Relaxed structures: P-6m2 WC(10-10) on Fm-3m AcH2(110)

6 cells of WC(10-10) on 2 of AcH2(110), with [1-210] along [001]; the film is strained by +1.6% and −1.8% in the plane and +0.2% along its normal. The learned potential PET-MAD placed the film on the substrate, for up to three pairs of terminations. DFT then relaxed up to 6 Å on each side of the interface, with the rest of the substrate held and the rest of the film rigid, and the same atoms of each slab alone.

The strained slab of P-6m2 WC(10-10) alone (30 C and 30 W atoms), relaxed in r2SCAN+rVV10:
60
Lattice="0 5.9013 0 -8.3457 0 0 0 0 24" pbc="T T F"
C -5.692 2.846 6.661
C -2.91 2.846 6.661
C -0.128 2.846 6.661
C -5.691 5.797 6.661
C -2.91 5.797 6.661
C -0.128 5.797 6.661
W -7.082 1.371 7.278
W -4.301 1.371 7.278
W -1.519 1.371 7.278
W -7.082 4.321 7.278
W -4.301 4.321 7.278
W -1.519 4.321 7.278
C -5.692 1.371 8.995
C -2.91 1.371 8.995
C -0.128 1.371 8.995
C -5.692 4.321 8.995
C -2.91 4.321 8.995
C -0.128 4.321 8.995
W -7.082 2.846 9.822
W -4.301 2.846 9.822
W -1.519 2.846 9.822
W -7.082 5.797 9.822
W -4.301 5.797 9.822
W -1.519 5.797 9.822
C -5.692 2.846 11.501
C -2.91 2.846 11.501
C -0.128 2.846 11.501
C -5.692 5.797 11.501
C -2.91 5.797 11.501
C -0.128 5.797 11.501
W -7.082 1.371 12.337
W -4.3 1.371 12.337
W -1.518 1.371 12.337
W -7.082 4.321 12.337
W -4.3 4.321 12.337
W -1.518 4.321 12.337
C -5.695 1.371 14.019
C -2.913 1.371 14.019
C -0.132 1.371 14.019
C -5.695 4.322 14.019
C -2.913 4.322 14.019
C -0.132 4.322 14.019
W -7.084 2.846 14.87
W -4.302 2.846 14.87
W -1.52 2.846 14.87
W -7.084 5.797 14.87
W -4.302 5.797 14.87
W -1.52 5.797 14.87
C -5.695 2.845 16.579
C -2.913 2.845 16.579
C -0.131 2.845 16.579
C -5.695 5.796 16.579
C -2.913 5.796 16.579
C -0.131 5.796 16.579
W -7.085 1.37 17.303
W -4.303 1.37 17.303
W -1.521 1.37 17.303
W -7.085 4.32 17.303
W -4.303 4.32 17.303
W -1.521 4.32 17.303
